Relaxed surfaces of Sc5Se4 (R-3m)

Miller indices refer to the conventional cell with roughly a = 3.7 Å, c = 47.6 Å. A slab's termination, or an adsorbate's site, needn't be the most stable one. Unless it was free, the lattice is the bulk crystal's, which may come from another functional.

A (10-11) slab (20 Sc and 16 Se atoms, net moment 1.8 μB), relaxed in PBEsol:
36
Lattice="3.6532 0 0 -1.8266 16.1034 0 0 0 27.1368" pbc="T T F"
Se 1.827 5.148 7.574
Se 0 14.511 7.704
Sc 0 3.619 8.734
Sc 0 0.008 8.833
Sc 0 6.782 8.759
Sc 1.827 13.013 8.987
Se 1.827 1.842 9.669
Sc 1.827 9.293 9.687
Se 0 11.279 9.936
Se 0 5.17 10.84
Se 1.827 14.647 11.004
Sc 1.827 7.03 11.717
Sc 1.827 0.283 11.894
Sc 1.827 3.522 11.873
Sc 0 13.003 12.114
Sc 0 9.553 12.38
Se 0 1.912 13.003
Se 1.827 11.405 13.237
Se 1.827 5.32 13.9
Se 0 14.813 14.133
Sc 0 7.172 14.756
Sc 0 3.722 15.023
Sc 0 0.339 15.243
Sc 1.827 13.203 15.264
Sc 1.827 9.695 15.419
Se 1.827 2.078 16.133
Se 0 11.555 16.297
Se 0 5.446 17.201
Sc 1.827 7.432 17.45
Se 1.827 14.883 17.468
Sc 1.827 3.712 18.15
Sc 1.827 0.614 18.304
Sc 0 9.943 18.377
Sc 0 13.106 18.403
Se 0 2.214 19.433
Se 1.827 11.577 19.563

A (01-12) slab (20 Sc and 16 Se atoms, net moment 1.9 μB), relaxed in PBEsol with the first 15 atoms held:
36
Lattice="3.6532 0 0 0 16.2066 0 0 0 27.827" pbc="T T F"
Se 1.827 13.85 11.574
Sc 0 8.64 11.953
Sc 0 12.036 12.399
Se 1.827 4.321 12.45
Sc 0 15.383 12.838
Se 1.827 10.239 13.227
Sc 0 2.523 13.278
Sc 0 5.92 13.724
Se 1.827 0.71 14.103
Se 0 13.438 14.71
Sc 1.827 8.228 15.09
Sc 1.827 11.625 15.536
Se 0 3.909 15.587
Sc 1.827 14.971 15.975
Se 0 9.827 16.364
Sc 0 6.889 7.99
Se 0 14.369 8.281
Se 0 4.602 9.211
Sc 1.827 8.981 9.275
Sc 1.827 12.669 9.264
Sc 1.827 15.697 9.713
Se 0 10.826 9.927
Sc 1.827 2.959 10.258
Sc 1.827 6.298 10.615
Se 0 1.098 10.897
Sc 1.827 2.144 16.391
Sc 1.827 5.499 16.767
Se 0 0.316 17.175
Se 1.827 13.024 17.971
Sc 0 7.919 18.143
Sc 0 11.092 18.627
Se 1.827 3.476 18.755
Sc 0 14.744 19.078
Sc 0 1.685 19.4
Se 1.827 9.383 19.532
Se 1.827 16.155 20.418

A (10-10) slab (50 Sc and 40 Se atoms, net moment 5.5 μB), relaxed in PBEsol with the first 36 atoms held:
90
Lattice="3.6532 0 0 0 48.2064 0 0 0 26.5003" pbc="T T F"
Se 0 1.685 11.668
Sc 0 9.267 11.668
Sc 0 12.693 11.668
Sc 0 16.069 11.668
Sc 0 19.444 11.668
Sc 0 22.87 11.668
Se 0 30.453 11.668
Se 0 37.187 11.668
Se 0 43.157 11.668
Se 1.827 5.05 12.723
Se 1.827 11.019 12.723
Se 1.827 17.754 12.723
Sc 1.827 25.336 12.723
Sc 1.827 28.762 12.723
Sc 1.827 32.138 12.723
Sc 1.827 35.513 12.723
Sc 1.827 38.939 12.723
Se 1.827 46.522 12.723
Sc 0 0 13.777
Sc 0 3.375 13.777
Sc 0 6.801 13.777
Se 0 14.384 13.777
Se 0 21.119 13.777
Se 0 27.088 13.777
Se 0 33.822 13.777
Sc 0 41.405 13.777
Sc 0 44.831 13.777
Se 1.827 1.685 14.832
Sc 1.827 9.267 14.832
Sc 1.827 12.693 14.832
Sc 1.827 16.069 14.832
Sc 1.827 19.444 14.832
Sc 1.827 22.87 14.832
Se 1.827 30.453 14.832
Se 1.827 37.187 14.832
Se 1.827 43.157 14.832
Se 0 14.349 7.394
Se 0 21.19 7.485
Se 1.827 30.52 8.377
Sc 1.827 15.916 8.547
Se 1.827 37.242 8.473
Sc 1.827 12.756 8.625
Sc 1.827 19.598 8.579
Sc 1.827 22.804 8.713
Se 0 17.753 9.439
Se 0 5.027 9.523
Se 0 11.064 9.494
Se 0 46.53 9.498
Sc 0 28.946 9.566
Sc 0 32.047 9.606
Sc 0 35.659 9.587
Sc 0 38.869 9.673
Sc 0 25.269 9.926
Se 1.827 27.181 10.448
Se 1.827 33.84 10.505
Sc 1.827 3.472 10.671
Sc 1.827 6.676 10.677
Se 1.827 14.393 10.661
Se 1.827 21.102 10.705
Sc 1.827 44.942 10.687
Sc 1.827 48.103 10.678
Sc 1.827 41.321 10.915
Sc 0 39.022 15.586
Se 0 11.031 15.795
Sc 0 28.721 15.767
Sc 0 32.246 15.823
Sc 0 35.403 15.813
Se 0 17.73 15.851
Sc 0 25.365 15.855
Se 0 46.502 15.996
Se 0 4.955 16.055
Sc 1.827 6.866 16.588
Sc 1.827 41.474 16.827
Sc 1.827 0.088 16.894
Sc 1.827 3.189 16.936
Sc 1.827 44.684 16.914
Se 1.827 14.348 17.037
Se 1.827 27.231 17.018
Se 1.827 33.816 17.006
Se 1.827 20.955 17.13
Sc 0 22.872 17.528
Sc 0 9.327 17.792
Sc 0 12.524 17.925
Sc 0 16.13 17.938
Sc 0 19.198 17.994
Se 0 43.1 18.028
Se 0 1.614 18.123
Sc 1.827 25.12 18.525
Se 1.827 10.936 19.026
Se 1.827 17.637 19.183

A (10-14) slab (20 Sc and 16 Se atoms, net moment 2.3 μB), relaxed in PBEsol with the first 14 atoms held:
36
Lattice="3.6532 0 0 0 16.6133 0 0 0 27.2394" pbc="T T F"
Sc 1.827 0.803 11.367
Se 0 2.701 11.959
Se 1.827 6.223 12.125
Sc 1.827 14.152 12.224
Sc 0 8.185 12.7
Sc 1.827 10.838 13.094
Sc 0 4.871 13.57
Se 0 12.8 13.669
Se 1.827 16.323 13.835
Sc 0 1.607 14.427
Se 1.827 3.504 15.019
Se 0 7.026 15.185
Sc 0 14.955 15.284
Sc 1.827 8.989 15.76
Se 1.827 14.747 7.567
Sc 0 3.386 7.698
Sc 0 16.526 8.37
Se 1.827 1.849 8.841
Se 0 5.598 8.996
Sc 0 13.55 9.126
Sc 1.827 7.465 9.847
Sc 1.827 4.092 10.421
Sc 0 10.089 10.412
Se 1.827 12.069 10.419
Se 0 15.536 10.808
Sc 0 11.602 16.104
Se 1.827 13.571 16.614
Sc 1.827 5.67 16.74
Se 0 0.518 17.007
Sc 1.827 2.52 17.417
Se 0 4.28 18.165
Se 1.827 7.805 18.308
Sc 1.827 15.554 18.303
Sc 0 9.656 18.415
Sc 1.827 12.44 18.969
Se 0 14.289 19.758
